Relaxed structures: Im-3m Mo(110) on Fd-3m LiGa(110)

4 cells of Mo(110) on 1 of LiGa(110), with [1-10] along [1-10]; the film is strained by −2.5% and −2.5% in the plane and +1.8% along its normal. The learned potential PET-MAD placed the film on the substrate, for up to three pairs of terminations. DFT then relaxed up to 6 Å on each side of the interface, with the rest of the substrate held and the rest of the film rigid, and the same atoms of each slab alone.

The interface (Ga12Li12Mo24), relaxed in r2SCAN+rVV10:
48
Lattice="4.341 0 0 0 6.1391 0 0 0 38.4" pbc="T T F"
Li 2.163 2.951 6.921
Li 4.335 4.726 6.939
Ga 2.168 0.076 7.189
Ga 4.339 1.467 7.188
Ga 4.338 3.091 9.313
Ga 2.167 4.584 9.308
Li 2.171 1.565 9.363
Li 4.339 6.113 9.364
Ga 0 1.542 11.533
Li 2.171 3.078 11.521
Li 4.34 4.599 11.523
Ga 2.171 6.133 11.532
Li 2.169 1.546 13.718
Ga 4.339 3.078 13.717
Ga 2.169 4.596 13.717
Li 4.339 6.129 13.719
Ga 4.338 1.54 15.874
Ga 2.167 6.135 15.874
Li 2.168 3.094 15.953
Li 4.339 4.581 15.953
Li 4.332 0.071 18.064
Li 2.162 1.463 18.064
Ga 4.333 2.97 18.151
Ga 2.163 4.704 18.151
Mo 2.159 3.045 20.314
Mo 4.329 4.629 20.314
Mo 4.329 1.537 20.372
Mo 2.159 6.137 20.372
Mo 2.159 1.541 22.601
Mo 4.329 3.072 22.569
Mo 2.159 4.602 22.569
Mo 4.329 6.133 22.601
Mo 2.158 3.063 24.838
Mo 4.329 4.61 24.838
Mo 4.329 1.542 24.854
Mo 2.158 6.132 24.854
Mo 4.329 0 27.109
Mo 2.158 1.535 27.109
Mo 4.329 3.07 27.109
Mo 2.158 4.604 27.109
Mo 4.329 1.532 29.371
Mo 2.159 3.066 29.371
Mo 4.329 4.601 29.371
Mo 2.159 6.136 29.371
Mo 2.158 1.533 31.567
Mo 4.328 3.067 31.567
Mo 2.158 4.602 31.567
Mo 4.328 6.137 31.567

The strained slab of Im-3m Mo(110) alone (Mo24), relaxed in r2SCAN+rVV10:
24
Lattice="4.341 0 0 0 6.1391 0 0 0 25.6" pbc="T T F"
Mo 4.326 1.533 7.208
Mo 2.155 3.068 7.207
Mo 4.326 4.603 7.208
Mo 2.156 6.138 7.207
Mo 4.326 -0.001 9.395
Mo 2.156 1.534 9.394
Mo 4.326 3.069 9.394
Mo 2.156 4.604 9.394
Mo 2.156 0 11.665
Mo 4.327 1.534 11.665
Mo 2.156 3.07 11.665
Mo 4.327 4.604 11.665
Mo 4.326 0.001 13.926
Mo 2.156 1.536 13.926
Mo 4.326 3.07 13.926
Mo 2.156 4.605 13.926
Mo 4.327 1.532 16.188
Mo 2.156 3.067 16.188
Mo 4.327 4.602 16.188
Mo 2.156 6.137 16.188
Mo 2.155 1.533 18.384
Mo 4.326 3.068 18.384
Mo 2.155 4.603 18.384
Mo 4.326 6.138 18.384
